Relaxed surfaces of Fe5Si4Al (P212121)

Miller indices refer to the conventional cell with roughly a = 4.5 Å, b = 4.5 Å, c = 22.3 Å. A slab's termination, or an adsorbate's site, needn't be the most stable one. Unless it was free, the lattice is the bulk crystal's, which may come from another functional.

A (001) slab (4 Al, 20 Fe and 16 Si atoms, net moment 30.3 μB), relaxed in r2SCAN with the first 24 atoms held:
40
Lattice="4.4802 0 0 0 4.4843 0 0 0 35.2258" pbc="T T F"
Fe 3.776 2.842 11.476
Si 1.469 3.814 11.607
Al 3.767 0.622 12.482
Fe 1.577 1.647 12.498
Si 2.948 2.884 13.815
Fe 0.657 3.758 13.82
Si 0.667 1.449 14.663
Fe 2.828 0.553 14.809
Fe 3.893 2.795 15.961
Si 1.573 3.691 16.107
Fe 1.583 1.516 16.95
Si 3.773 0.642 16.955
Al 2.953 2.864 18.288
Fe 0.663 3.89 18.271
Si 0.771 1.572 19.162
Fe 2.944 0.6 19.294
Fe 3.965 2.876 20.513
Si 1.654 3.764 20.549
Si 3.894 0.721 21.422
Fe 1.724 1.608 21.458
Fe 0.704 3.885 22.677
Si 3.011 2.912 22.809
Fe 2.903 0.595 23.7
Al 0.713 1.62 23.683
Al 1.663 3.908 6.959
Fe 3.947 2.799 7.156
Si 3.781 0.601 7.762
Fe 1.529 1.669 8.065
Fe 0.541 3.862 9.295
Si 2.844 2.957 9.355
Fe 2.764 0.629 10.21
Si 0.58 1.536 10.21
Si 1.537 3.85 25.02
Fe 3.805 2.969 25.053
Si 3.812 0.781 25.854
Fe 1.651 1.691 26.021
Fe 0.606 3.927 27.2
Si 2.896 2.944 27.493
Fe 2.73 0.675 28.126
Si 0.531 1.658 28.171

A (001) slab (4 Al, 20 Fe and 16 Si atoms, net moment 29.9 μB), relaxed in r2SCAN with the first 24 atoms held:
40
Lattice="4.4802 0 0 0 4.4843 0 0 0 35.3238" pbc="T T F"
Si 2.948 2.884 11.574
Fe 0.657 3.758 11.578
Si 0.667 1.449 12.422
Fe 2.828 0.553 12.567
Fe 3.893 2.795 13.72
Si 1.573 3.691 13.865
Si 3.773 0.642 14.713
Fe 1.583 1.516 14.708
Al 2.953 2.864 16.046
Fe 0.663 3.89 16.03
Si 0.771 1.572 16.921
Fe 2.944 0.6 17.053
Fe 3.965 2.876 18.271
Si 1.654 3.764 18.307
Si 3.894 0.721 19.181
Fe 1.724 1.608 19.217
Fe 0.704 3.885 20.436
Si 3.011 2.912 20.567
Al 0.713 1.62 21.442
Fe 2.903 0.595 21.458
Fe 3.823 2.968 22.78
Si 1.533 3.842 22.775
Si 3.813 0.793 23.623
Fe 1.653 1.689 23.769
Si 2.648 2.85 7.077
Fe 0.384 3.834 7.161
Si 0.58 1.559 7.816
Fe 2.767 0.595 7.965
Fe 3.795 2.849 9.22
Si 1.503 3.817 9.394
Al 3.783 0.635 10.212
Fe 1.572 1.647 10.259
Fe 0.593 3.94 24.949
Si 2.892 3.035 25.069
Fe 2.929 0.712 25.944
Si 0.74 1.606 25.899
Fe 3.794 2.775 27.234
Al 1.533 3.876 27.403
Si 3.837 0.586 28.231
Fe 1.656 1.645 28.237

A (011) slab (12 Al, 60 Fe and 48 Si atoms, net moment 98.7 μB), relaxed in r2SCAN with the first 44 atoms held:
120
Lattice="4.4843 0 0 0 22.8462 0 0 0 27.3808" pbc="T T F"
Fe 0.6 5.728 11.463
Si 3.814 20.748 11.524
Fe 1.647 21.643 11.456
Al 2.864 4.744 11.67
Si 1.6 14.858 11.925
Si 0.721 8.002 11.978
Fe 3.931 13.86 12.003
Fe 0.553 1.307 12.229
Fe 2.876 7.124 12.225
Fe 1.643 17.315 12.279
Si 2.884 0.357 12.541
Al 3.862 16.326 12.468
Si 0.642 3.597 12.735
Al 1.62 10.474 12.808
Fe 2.795 2.646 13.047
Fe 3.885 9.485 12.996
Fe 0.634 19.676 13.051
Fe 1.689 12.939 13.273
Si 2.963 18.798 13.298
Si 3.842 11.942 13.35
Al 0.622 22.056 13.606
Fe 3.89 5.157 13.82
Si 1.572 6.052 13.751
Fe 2.842 21.071 13.813
Fe 0.726 15.283 14.074
Fe 1.608 8.49 14.236
Si 3.035 14.458 14.249
Si 3.764 7.585 14.345
Si 0.67 17.612 14.436
Si 1.449 1.619 14.532
Fe 3.758 0.791 14.688
Fe 2.837 16.759 14.717
Fe 1.516 4.041 14.981
Fe 0.595 10.919 14.952
Si 3.691 3.213 15.137
Si 2.912 10.067 15.233
Si 1.521 20.094 15.324
Si 0.793 13.22 15.421
Fe 3.85 19.188 15.433
Fe 2.968 12.395 15.595
Fe 1.647 22.522 15.849
Fe 0.6 6.607 15.857
Si 3.814 21.627 15.918
Al 2.864 5.622 16.063
Al 2.674 3.949 7.16
Fe 0.39 5.018 7.212
Si 0.687 7.273 7.42
Si 1.92 14.001 7.492
Al 3.851 15.707 7.742
Fe 2.871 6.414 7.835
Fe 4.203 13.099 7.792
Fe 0.524 0.484 7.866
Si 0.535 2.778 7.983
Si 2.832 22.263 8.087
Al 1.749 9.555 8.22
Fe 1.607 16.249 8.171
Fe 2.773 1.774 8.647
Si 2.983 17.995 8.621
Si 3.875 10.971 8.722
Fe 0.671 18.664 8.748
Fe 3.989 8.606 8.764
Fe 1.692 12.035 8.871
Al 0.638 21.122 8.996
Fe 3.885 4.251 9.378
Si 1.561 5.221 9.36
Fe 2.868 20.178 9.407
Fe 0.662 14.436 9.585
Fe 1.587 7.616 9.814
Si 2.998 13.569 9.902
Si 3.768 6.679 9.971
Si 1.447 0.706 10.155
Si 0.627 16.691 10.165
Fe 2.863 15.86 10.266
Fe 3.76 22.71 10.275
Fe 1.47 3.166 10.495
Fe 0.599 10.06 10.487
Si 3.679 2.306 10.748
Si 2.914 9.166 10.847
Si 0.78 12.349 11.018
Fe 3.837 18.342 10.983
Si 1.54 19.246 10.965
Fe 2.99 11.485 11.157
Si 1.596 15.737 16.308
Si 0.723 8.868 16.361
Fe 3.873 14.699 16.433
Fe 0.563 2.194 16.625
Fe 1.608 18.171 16.65
Fe 2.895 8.013 16.658
Si 2.858 1.248 16.946
Al 3.834 17.187 16.876
Si 0.625 4.502 17.103
Al 1.628 11.367 17.231
Fe 3.897 10.369 17.358
Fe 2.811 3.521 17.499
Fe 0.652 20.533 17.48
Si 2.923 19.65 17.627
Si 3.87 12.766 17.749
Fe 1.707 13.865 17.728
Al 0.604 0.075 17.97
Fe 2.8 21.907 18.241
Fe 3.879 6.062 18.313
Si 1.556 7.035 18.265
Fe 0.721 16.161 18.477
Fe 1.644 9.349 18.552
Si 3.867 8.469 18.823
Si 3.001 15.405 18.937
Si 0.735 18.461 18.928
Fe 3.743 1.625 19.119
Si 1.448 2.492 19.066
Fe 1.821 4.912 19.194
Fe 2.916 17.738 19.164
Fe 0.641 11.806 19.446
Si 4.026 4.039 19.564
Si 2.932 10.872 19.594
Fe 3.794 20.164 19.664
Si 0.509 14.162 19.842
Fe 2.709 13.171 19.856
Si 1.522 20.751 19.874
Fe 1.85 0.429 20.13
Si 4.086 22.442 20.376

A (012) slab (12 Al, 60 Fe and 48 Si atoms, net moment 100.1 μB), relaxed in r2SCAN with the first 44 atoms held:
120
Lattice="4.4843 0 0 0 24.1281 0 0 0 26.5471" pbc="T T F"
Si 2.884 3.797 11.077
Fe 2.795 6.14 11.157
Si 1.572 9.617 11.23
Fe 1.608 12.103 11.262
Fe 3.89 8.75 11.46
Si 3.764 11.232 11.535
Fe 0.595 14.622 11.524
Si 0.793 16.97 11.566
Fe 2.968 16.19 11.888
Fe 1.643 22.088 11.891
Si 2.912 13.835 11.956
Si 1.6 19.608 11.991
Fe 0.634 0.422 12.22
Fe 3.931 18.641 12.248
Al 0.622 2.863 12.333
Al 3.862 21.15 12.257
Si 2.963 23.732 12.623
Fe 2.842 1.932 12.715
Si 1.449 5.401 12.804
Fe 1.516 7.864 12.805
Fe 3.758 4.615 13.108
Si 3.691 7.078 13.109
Fe 0.6 10.546 13.199
Si 0.721 12.875 13.29
Al 2.864 9.615 13.581
Fe 2.876 12.057 13.694
Al 1.62 15.457 13.657
Fe 1.689 17.966 13.665
Si 3.842 16.999 13.923
Fe 3.885 14.519 14.022
Fe 0.726 20.417 14.026
Si 0.67 22.772 13.958
Si 3.035 19.637 14.348
Si 1.521 1.246 14.379
Fe 2.837 21.985 14.389
Fe 1.647 3.729 14.453
Fe 3.85 0.376 14.651
Si 3.814 2.862 14.684
Fe 0.553 6.339 14.756
Si 0.642 8.682 14.837
Si 2.884 5.461 15.237
Fe 2.795 7.804 15.317
Si 1.572 11.281 15.39
Fe 1.608 13.767 15.422
Si 1.786 7.977 6.983
Si 3.774 9.624 7.191
Fe 1.571 10.364 7.278
Fe 0.798 12.943 7.26
Si 0.967 15.362 7.343
Fe 4.033 7.122 7.367
Si 3.086 12.122 7.68
Fe 3.127 14.429 7.69
Si 1.52 17.957 7.701
Al 3.771 19.332 7.8
Al 0.909 1.226 7.979
Fe 1.574 20.377 7.987
Fe 3.818 16.842 8.114
Si 3.335 21.889 8.086
Fe 1.002 22.85 8.12
Fe 3.097 0.109 8.545
Si 1.442 3.809 8.558
Fe 1.496 6.218 8.587
Si 3.679 5.252 8.774
Fe 3.74 2.833 8.934
Fe 0.566 8.903 9.014
Si 0.71 11.249 9.17
Al 2.848 7.954 9.43
Fe 2.912 10.403 9.485
Al 1.637 13.797 9.486
Fe 1.71 16.323 9.495
Si 3.871 15.31 9.783
Fe 0.649 18.752 9.81
Fe 3.881 12.872 9.888
Si 0.636 21.094 9.923
Fe 2.861 20.316 10.147
Fe 1.702 2.105 10.238
Si 2.985 18.009 10.19
Si 1.594 23.772 10.257
Si 3.877 1.192 10.523
Fe 3.866 22.877 10.457
Fe 0.535 4.668 10.572
Si 0.6 6.986 10.661
Fe 3.899 10.416 15.633
Si 3.806 12.831 15.64
Si 0.742 18.604 15.722
Fe 0.596 16.3 15.755
Si 2.841 15.565 15.978
Fe 1.64 23.735 16.03
Fe 2.89 17.883 16.107
Si 1.63 21.298 16.126
Fe 0.676 2.065 16.428
Fe 3.953 20.291 16.416
Al 3.88 22.813 16.428
Al 0.611 4.498 16.495
Si 2.956 1.231 16.752
Fe 2.814 3.566 16.895
Si 1.499 7.052 16.98
Fe 1.566 9.59 17.01
Si 3.731 8.742 17.205
Fe 3.796 6.269 17.301
Fe 0.725 12.342 17.385
Fe 3.198 13.852 17.698
Si 1.042 14.707 17.804
Fe 1.56 19.784 17.805
Fe 3.812 16.254 17.936
Al 2.959 11.403 17.977
Al 1.519 17.287 18.092
Si 3.747 18.669 18.219
Fe 0.896 22.201 18.22
Si 0.869 0.385 18.257
Fe 3.833 2.132 18.646
Fe 1.708 5.333 18.566
Si 3.224 21.246 18.571
Si 1.543 2.939 18.739
Fe 3.061 23.668 18.657
Si 3.949 4.535 18.914
Fe 0.564 8.015 18.893
Si 0.624 10.443 19.063
Si 2.833 7.099 19.396
Fe 2.773 9.38 19.381

A (013) slab (12 Al, 60 Fe and 48 Si atoms, net moment 100.6 μB), relaxed in r2SCAN:
120
Lattice="4.4843 0 0 0 26.1252 0 0 0 25.8227" pbc="T T F"
Al 0.814 24.389 6.933
Si 1.567 0.836 7.096
Fe 0.978 21.95 7.43
Si 3.297 21.011 7.526
Fe 3.829 0.152 7.593
Al 3.716 18.428 7.64
Fe 1.515 19.507 7.655
Fe 3.025 23.416 7.66
Si 0.958 14.45 7.846
Si 1.462 17.068 7.779
Fe 0.809 12.049 8.133
Fe 3.119 13.55 8.354
Fe 3.765 16.019 8.366
Si 3.771 8.632 8.58
Fe 1.578 9.478 8.551
Si 3.1 11.257 8.646
Si 0.506 4.35 8.651
Si 1.67 7.073 8.661
Fe 0.541 2.058 8.838
Fe 1.708 25.577 9.038
Fe 3.924 6.295 9.137
Fe 2.755 3.654 9.26
Si 2.859 1.355 9.447
Si 1.549 23.184 9.423
Si 3.874 24.783 9.412
Si 0.58 20.508 9.477
Fe 0.58 18.187 9.731
Fe 3.832 22.359 9.705
Fe 1.667 15.739 9.808
Fe 2.809 19.795 9.774
Al 1.596 13.255 10.205
Si 2.915 17.529 10.215
Si 0.695 10.676 10.272
Si 3.822 14.794 10.28
Fe 1.497 5.607 10.517
Fe 0.552 8.342 10.512
Fe 2.906 9.895 10.726
Fe 3.842 12.39 10.738
Al 0.624 0.612 10.89
Si 1.392 3.196 10.993
Si 3.682 4.899 11.021
Al 2.83 7.476 11.048
Fe 0.636 24.314 11.22
Fe 1.569 21.811 11.291
Fe 3.712 2.438 11.381
Fe 2.846 25.863 11.45
Si 0.7 16.688 11.716
Si 1.542 19.401 11.682
Al 3.758 20.941 11.741
Si 2.959 23.539 11.72
Fe 0.563 14.362 12.099
Fe 1.581 11.836 12.2
Fe 2.882 16.004 12.21
Fe 3.844 18.438 12.192
Si 0.62 6.717 12.458
Si 1.571 9.398 12.57
Si 3.731 11.021 12.643
Si 2.858 13.677 12.648
Fe 0.529 4.412 12.776
Fe 1.643 1.802 12.872
Fe 2.771 5.96 13.047
Fe 3.885 8.571 12.951
Si 0.616 22.82 13.175
Si 1.489 25.477 13.179
Si 3.813 0.974 13.253
Si 2.863 3.655 13.365
Fe 1.602 18.059 13.631
Fe 0.639 20.493 13.613
Fe 3.823 24.661 13.622
Fe 2.805 22.136 13.724
Si 0.717 12.959 14.103
Al 1.516 15.557 14.082
Si 3.784 17.097 14.14
Si 2.942 19.81 14.107
Fe 1.469 7.935 14.442
Fe 0.604 10.635 14.373
Fe 3.811 14.687 14.531
Fe 2.878 12.183 14.603
Al 0.588 2.897 14.775
Si 1.44 5.473 14.802
Si 3.634 7.176 14.83
Al 2.866 9.76 14.933
Fe 0.664 0.478 15.097
Fe 1.6 24.107 15.085
Fe 2.794 2.031 15.31
Fe 3.739 4.766 15.305
Si 1.58 21.704 15.543
Si 0.673 18.968 15.608
Al 3.838 23.242 15.618
Si 2.937 25.822 15.551
Fe 0.567 16.703 16.049
Fe 3.909 20.759 16.014
Fe 1.59 14.139 16.117
Fe 2.822 18.311 16.092
Si 2.822 15.989 16.346
Si 0.617 9.017 16.375
Si 1.632 11.715 16.41
Si 3.791 13.314 16.4
Fe 0.513 6.718 16.563
Fe 1.682 4.077 16.686
Fe 3.95 10.921 16.784
Fe 2.784 8.315 16.985
Si 1.529 1.741 17.242
Si 3.913 3.299 17.162
Si 2.748 6.023 17.172
Si 0.858 25.24 17.177
Fe 3.82 0.894 17.272
Fe 1.523 20.479 17.457
Fe 0.877 22.948 17.469
Fe 3.051 24.448 17.69
Si 3.704 19.43 18.044
Si 3.2 22.048 17.977
Fe 1.587 10.22 18.23
Fe 0.783 13.082 18.163
Fe 3.757 16.991 18.168
Al 1.474 18.07 18.183
Si 1.055 15.487 18.296
Fe 3.22 14.547 18.393
Si 3.809 9.536 18.727
Al 3.056 12.109 18.89
